Relaxed structures: Fm-3m LiF(100) on F-43m GaP(110)

8 cells of LiF(100) on 3 of GaP(110), with [011] along [001]; the film is strained by +2.8% and −3.1% in the plane and +0.2% along its normal. The learned potential PET-MAD placed the film on the substrate, for up to three pairs of terminations. DFT then relaxed up to 6 Å on each side of the interface, with the rest of the substrate held and the rest of the film rigid, and the same atoms of each slab alone.

The interface (72 F, 30 Ga, 72 Li and 30 P atoms), relaxed in r2SCAN+rVV10:
204
Lattice="0 5.4344 0 -11.5282 0 0 0 0 50.4" pbc="T T F"
P -7.692 1.202 7.103
P -3.849 1.202 7.103
P -0.006 1.202 7.103
Ga -9.613 2.338 7.703
Ga -5.77 2.338 7.703
Ga -1.927 2.338 7.703
Ga -7.686 0.001 9.153
Ga -3.843 0.001 9.153
Ga -0.001 0.001 9.153
P -9.609 4.078 9.239
P -5.766 4.078 9.239
P -1.923 4.078 9.239
P -7.686 1.336 11.13
P -3.843 1.336 11.13
P -0.001 1.336 11.13
Ga -9.606 2.704 11.167
Ga -5.763 2.704 11.167
Ga -1.92 2.704 11.167
Ga -7.685 0 13.066
Ga -3.843 0 13.066
Ga 0 0 13.066
P -9.607 4.076 13.066
P -5.764 4.076 13.066
P -1.921 4.076 13.066
P -7.685 1.359 14.987
P -3.843 1.359 14.987
P 0 1.359 14.987
Ga -9.607 2.717 14.987
Ga -5.764 2.717 14.987
Ga -1.921 2.717 14.987
Ga -7.685 0 16.909
Ga -3.843 0 16.909
Ga 0 0 16.909
P -9.607 4.076 16.909
P -5.764 4.076 16.909
P -1.921 4.076 16.909
P -7.685 1.359 18.83
P -3.843 1.359 18.83
P 0 1.359 18.83
Ga -9.607 2.717 18.83
Ga -5.764 2.717 18.83
Ga -1.921 2.717 18.83
P -1.92 4.075 20.741
Ga -7.683 5.426 20.734
Ga -11.522 0.001 20.759
Ga -3.847 0.001 20.759
P -9.609 4.066 20.753
P -5.759 4.065 20.753
P -7.683 1.411 22.642
P -3.826 1.347 22.709
P -0.012 1.347 22.708
Ga -9.642 2.728 22.706
Ga -5.724 2.728 22.708
Ga -1.919 2.71 22.656
Ga -7.683 5.096 24.137
Ga -3.795 5.177 24.427
Ga -0.041 5.177 24.425
P -1.918 3.862 24.662
P -9.604 3.958 24.705
P -5.762 3.959 24.707
F -3.511 0.407 26.575
F -0.314 0.404 26.58
Li -1.906 1.788 26.994
Li -1.898 4.277 27.209
Li -10.47 1.685 27.29
Li -4.866 1.684 27.294
Li -10.415 4.311 27.312
Li -4.915 4.314 27.314
F -9.077 0.29 27.418
F -6.258 0.291 27.422
F -3.395 3.045 27.385
F -0.408 3.044 27.383
Li -7.666 1.643 27.506
F -9.059 2.972 27.547
Li -7.664 4.33 27.461
F -6.27 2.973 27.55
F -1.901 1.607 29.223
F -1.901 4.43 29.228
Li -3.342 3.005 29.278
Li -0.465 3.003 29.276
Li -9.116 0.285 29.368
Li -6.216 0.285 29.37
Li -3.335 0.303 29.437
Li -0.468 0.302 29.435
F -10.598 1.62 29.357
F -4.733 1.62 29.359
Li -9.113 2.999 29.41
Li -6.222 2.998 29.412
F -10.59 4.395 29.356
F -7.666 4.368 29.445
F -4.74 4.396 29.358
F -7.666 1.627 29.462
F -3.317 3.009 31.332
F -0.484 3.009 31.332
F -9.128 0.286 31.38
F -6.202 0.286 31.38
F -3.316 0.29 31.366
F -0.485 0.29 31.365
Li -10.553 1.648 31.357
Li -7.666 1.637 31.374
Li -4.779 1.649 31.357
Li -1.901 1.661 31.371
F -9.129 3.004 31.375
F -6.202 3.004 31.375
Li -10.552 4.362 31.354
Li -7.666 4.37 31.368
Li -4.78 4.362 31.355
Li -1.901 4.356 31.363
Li -9.105 0.288 33.351
Li -6.223 0.288 33.351
Li -3.341 0.288 33.351
Li -0.459 0.288 33.351
F -10.546 1.646 33.351
F -7.664 1.646 33.351
F -4.782 1.646 33.351
F -1.9 1.646 33.351
Li -9.105 3.005 33.351
Li -6.223 3.005 33.351
Li -3.341 3.005 33.351
Li -0.459 3.005 33.351
F -10.546 4.364 33.351
F -7.664 4.364 33.351
F -4.782 4.364 33.351
F -1.9 4.364 33.351
F -9.105 0.288 35.339
F -6.223 0.288 35.339
F -3.341 0.288 35.339
F -0.459 0.288 35.339
Li -10.546 1.646 35.339
Li -7.664 1.646 35.339
Li -4.782 1.646 35.339
Li -1.9 1.646 35.339
F -9.105 3.005 35.339
F -6.223 3.005 35.339
F -3.341 3.005 35.339
F -0.459 3.005 35.339
Li -10.546 4.364 35.339
Li -7.664 4.364 35.339
Li -4.782 4.364 35.339
Li -1.9 4.364 35.339
Li -9.105 0.288 37.327
Li -6.223 0.288 37.327
Li -3.341 0.288 37.327
Li -0.459 0.288 37.327
F -10.546 1.646 37.327
F -7.664 1.646 37.327
F -4.782 1.646 37.327
F -1.9 1.646 37.327
Li -9.105 3.005 37.327
Li -6.223 3.005 37.327
Li -3.341 3.005 37.327
Li -0.459 3.005 37.327
F -10.546 4.364 37.327
F -7.664 4.364 37.327
F -4.782 4.364 37.327
F -1.9 4.364 37.327
F -9.105 0.288 39.315
F -6.223 0.288 39.315
F -3.341 0.288 39.315
F -0.459 0.288 39.315
Li -10.546 1.646 39.315
Li -7.664 1.646 39.315
Li -4.782 1.646 39.315
Li -1.9 1.646 39.315
F -9.105 3.005 39.315
F -6.223 3.005 39.315
F -3.341 3.005 39.315
F -0.459 3.005 39.315
Li -10.546 4.364 39.315
Li -7.664 4.364 39.315
Li -4.782 4.364 39.315
Li -1.9 4.364 39.315
Li -9.102 0.289 41.314
Li -6.22 0.289 41.314
Li -3.338 0.289 41.314
Li -0.456 0.289 41.314
F -10.544 1.646 41.305
F -7.662 1.646 41.305
F -4.78 1.646 41.305
F -1.898 1.646 41.305
Li -9.102 3.006 41.314
Li -6.22 3.006 41.314
Li -3.338 3.006 41.314
Li -0.456 3.006 41.314
F -10.544 4.363 41.305
F -7.662 4.363 41.305
F -4.78 4.363 41.305
F -1.898 4.363 41.305
Li -10.545 1.643 43.249
Li -7.663 1.643 43.249
Li -4.781 1.643 43.249
Li -1.899 1.643 43.249
Li -10.545 4.361 43.249
Li -7.663 4.361 43.249
Li -4.781 4.361 43.249
Li -1.899 4.361 43.249
F -9.101 0.288 43.331
F -6.219 0.288 43.331
F -3.337 0.288 43.331
F -0.455 0.288 43.331
F -9.101 3.005 43.331
F -6.219 3.005 43.331
F -3.337 3.005 43.331
F -0.455 3.005 43.331

The strained slab of Fm-3m LiF(100) alone (72 F and 72 Li atoms), relaxed in r2SCAN+rVV10:
144
Lattice="0 5.4344 0 -11.5282 0 0 0 0 30.24" pbc="T T F"
F -9.098 0.278 7.143
F -6.216 0.277 7.142
F -3.334 0.278 7.142
F -0.452 0.279 7.142
F -9.098 2.995 7.142
F -6.216 2.995 7.142
F -3.334 2.995 7.141
F -0.453 2.996 7.142
Li -10.541 1.635 7.201
Li -7.659 1.635 7.201
Li -4.778 1.634 7.201
Li -1.895 1.636 7.201
Li -10.54 4.353 7.202
Li -7.658 4.352 7.202
Li -4.776 4.351 7.2
Li -1.893 4.352 7.2
Li -9.1 0.278 9.142
Li -6.217 0.278 9.143
Li -3.335 0.278 9.14
Li -0.454 0.279 9.143
Li -9.1 2.996 9.144
Li -6.218 2.994 9.144
Li -3.337 2.997 9.143
Li -0.454 2.996 9.144
F -10.54 1.637 9.155
F -7.657 1.637 9.155
F -4.776 1.637 9.154
F -1.894 1.637 9.155
F -10.54 4.355 9.155
F -7.657 4.354 9.155
F -4.775 4.354 9.154
F -1.894 4.355 9.155
F -9.099 0.28 11.143
F -6.217 0.279 11.143
F -3.335 0.279 11.144
F -0.453 0.28 11.143
Li -10.543 1.638 11.143
Li -7.661 1.638 11.144
Li -4.779 1.636 11.143
Li -1.897 1.637 11.143
F -9.099 2.997 11.143
F -6.217 2.996 11.143
F -3.335 2.997 11.143
F -0.453 2.997 11.143
Li -10.542 4.356 11.144
Li -7.66 4.355 11.143
Li -4.776 4.354 11.144
Li -1.896 4.355 11.144
Li -9.1 0.281 13.135
Li -6.218 0.281 13.135
Li -3.336 0.281 13.135
Li -0.454 0.281 13.135
F -10.541 1.639 13.135
F -7.659 1.639 13.135
F -4.777 1.639 13.135
F -1.895 1.639 13.135
Li -9.1 2.998 13.135
Li -6.218 2.998 13.135
Li -3.336 2.998 13.135
Li -0.454 2.998 13.135
F -10.541 4.356 13.135
F -7.659 4.356 13.135
F -4.777 4.356 13.135
F -1.895 4.356 13.135
F -9.1 0.281 15.123
F -6.218 0.281 15.123
F -3.336 0.281 15.123
F -0.454 0.281 15.123
Li -10.541 1.639 15.123
Li -7.659 1.639 15.123
Li -4.777 1.639 15.123
Li -1.895 1.639 15.123
F -9.1 2.998 15.123
F -6.218 2.998 15.123
F -3.336 2.998 15.123
F -0.454 2.998 15.123
Li -10.541 4.356 15.123
Li -7.659 4.356 15.123
Li -4.777 4.356 15.123
Li -1.895 4.356 15.123
Li -9.1 0.281 17.111
Li -6.218 0.281 17.111
Li -3.336 0.281 17.111
Li -0.454 0.281 17.111
F -10.541 1.639 17.111
F -7.659 1.639 17.111
F -4.777 1.639 17.111
F -1.895 1.639 17.111
Li -9.1 2.998 17.111
Li -6.218 2.998 17.111
Li -3.336 2.998 17.111
Li -0.454 2.998 17.111
F -10.541 4.356 17.111
F -7.659 4.356 17.111
F -4.777 4.356 17.111
F -1.895 4.356 17.111
F -9.1 0.281 19.099
F -6.218 0.281 19.099
F -3.336 0.281 19.099
F -0.454 0.281 19.099
Li -10.541 1.639 19.099
Li -7.659 1.639 19.099
Li -4.777 1.639 19.099
Li -1.895 1.639 19.099
F -9.1 2.998 19.099
F -6.218 2.998 19.099
F -3.336 2.998 19.099
F -0.454 2.998 19.099
Li -10.541 4.356 19.099
Li -7.659 4.356 19.099
Li -4.777 4.356 19.099
Li -1.895 4.356 19.099
Li -9.097 0.282 21.097
Li -6.215 0.282 21.097
Li -3.333 0.282 21.097
Li -0.451 0.282 21.097
F -10.539 1.639 21.089
F -7.657 1.639 21.089
F -4.775 1.639 21.089
F -1.893 1.639 21.089
Li -9.097 2.999 21.097
Li -6.215 2.999 21.097
Li -3.333 2.999 21.097
Li -0.451 2.999 21.097
F -10.539 4.356 21.089
F -7.657 4.356 21.089
F -4.775 4.356 21.089
F -1.893 4.356 21.089
Li -10.54 1.636 23.033
Li -7.658 1.636 23.033
Li -4.776 1.636 23.033
Li -1.894 1.636 23.033
Li -10.54 4.353 23.033
Li -7.658 4.353 23.033
Li -4.776 4.353 23.033
Li -1.894 4.353 23.033
F -9.096 0.281 23.115
F -6.214 0.281 23.115
F -3.332 0.281 23.115
F -0.45 0.281 23.115
F -9.096 2.998 23.115
F -6.214 2.998 23.115
F -3.332 2.998 23.115
F -0.45 2.998 23.115
